Relaxed surfaces of MgCd2ZnSe4 (I-4)

Miller indices refer to the conventional cell with roughly a = 6.0 Å, c = 12.0 Å. A slab's termination, or an adsorbate's site, needn't be the most stable one. Unless it was free, the lattice is the bulk crystal's, which may come from another functional.

A (001) slab with Cd3Se4Zn beyond the crystal's formula (Cd5MgSe8Zn2), relaxed in r2SCAN+rVV10:
16
Lattice="5.9461 0 0 0 5.9461 0 0 0 26.2231" pbc="T T F"
Cd 0 0 8.45
Se 4.309 1.806 8.644
Se 1.637 4.14 8.644
Cd 2.973 0 10.136
Zn 0 2.973 10.109
Se 1.354 1.528 11.59
Se 4.592 4.418 11.59
Mg 0 0 13.112
Cd 2.973 2.973 13.112
Se 4.418 1.354 14.633
Se 1.528 4.592 14.633
Zn 2.973 0 16.114
Cd 0 2.973 16.087
Se 1.806 1.637 17.58
Se 4.14 4.309 17.58
Cd 0 0 17.774

A (001) slab with CdMgSe4Zn2 beyond the crystal's formula (Cd3Mg2Se8Zn3), relaxed in r2SCAN+rVV10:
16
Lattice="5.9461 0 0 0 5.9461 0 0 0 26.2231" pbc="T T F"
Zn 0 2.973 8.464
Se 1.552 1.352 8.553
Se 4.394 4.594 8.553
Mg 0 0 10.126
Cd 2.973 2.973 10.141
Se 4.423 1.372 11.67
Se 1.523 4.574 11.67
Zn 2.973 0 13.112
Cd 0 2.973 13.112
Se 1.601 1.45 14.553
Se 4.345 4.496 14.553
Cd 0 0 16.082
Mg 2.973 2.973 16.097
Se 4.325 1.421 17.67
Se 1.621 4.525 17.67
Zn 0 2.973 17.759

A (001) slab with Cd3MgSe4 beyond the crystal's formula (Cd5Mg2Se8Zn), relaxed in r2SCAN+rVV10:
16
Lattice="5.9461 0 0 0 5.9461 0 0 0 26.2231" pbc="T T F"
Cd 0 2.973 8.407
Se 1.762 1.285 8.583
Se 4.184 4.661 8.583
Cd 0 0 10.144
Mg 2.973 2.973 10.133
Se 4.511 1.614 11.674
Se 1.436 4.332 11.674
Cd 2.973 0 13.112
Zn 0 2.973 13.112
Se 1.359 1.537 14.549
Se 4.587 4.409 14.549
Mg 0 0 16.09
Cd 2.973 2.973 16.079
Se 4.258 1.211 17.64
Se 1.688 4.735 17.64
Cd 0 2.973 17.816

A (001) slab with CdSe6Zn beyond the crystal's formula (Cd3MgSe10Zn2), relaxed in r2SCAN+rVV10:
16
Lattice="5.9461 0 0 0 5.9461 0 0 0 29.2644" pbc="T T F"
Se 5.942 0.181 9.04
Se 4.425 1.547 10.238
Se 1.511 4.759 10.238
Zn 2.968 0.179 11.662
Cd 5.94 3.153 11.689
Se 1.616 1.622 13.117
Se 4.32 4.685 13.118
Cd 5.942 0.181 14.638
Mg 2.968 3.153 14.639
Se 4.5 1.8 16.159
Se 1.436 4.505 16.159
Cd 2.968 0.179 17.587
Zn 5.941 3.152 17.615
Se 1.362 1.695 19.038
Se 4.574 4.61 19.038
Se 5.941 0.179 20.237

A (001) slab with CdMgSe6 beyond the crystal's formula (Cd3Mg2Se10Zn), relaxed in r2SCAN+rVV10:
16
Lattice="5.9461 0 0 0 5.9461 0 0 0 29.1032" pbc="T T F"
Se 2.975 0.17 8.852
Se 1.564 1.634 10.061
Se 4.4 4.668 10.063
Cd 0.008 0.181 11.603
Mg 2.983 3.15 11.569
Se 4.509 1.795 13.109
Se 1.447 4.502 13.104
Cd 2.976 0.174 14.549
Zn 0.006 3.149 14.549
Se 1.36 1.708 15.993
Se 4.599 4.592 15.99
Mg 0.007 0.174 17.53
Cd 2.985 3.146 17.495
Se 4.437 1.591 19.039
Se 1.525 4.702 19.034
Se 2.974 0.179 20.246
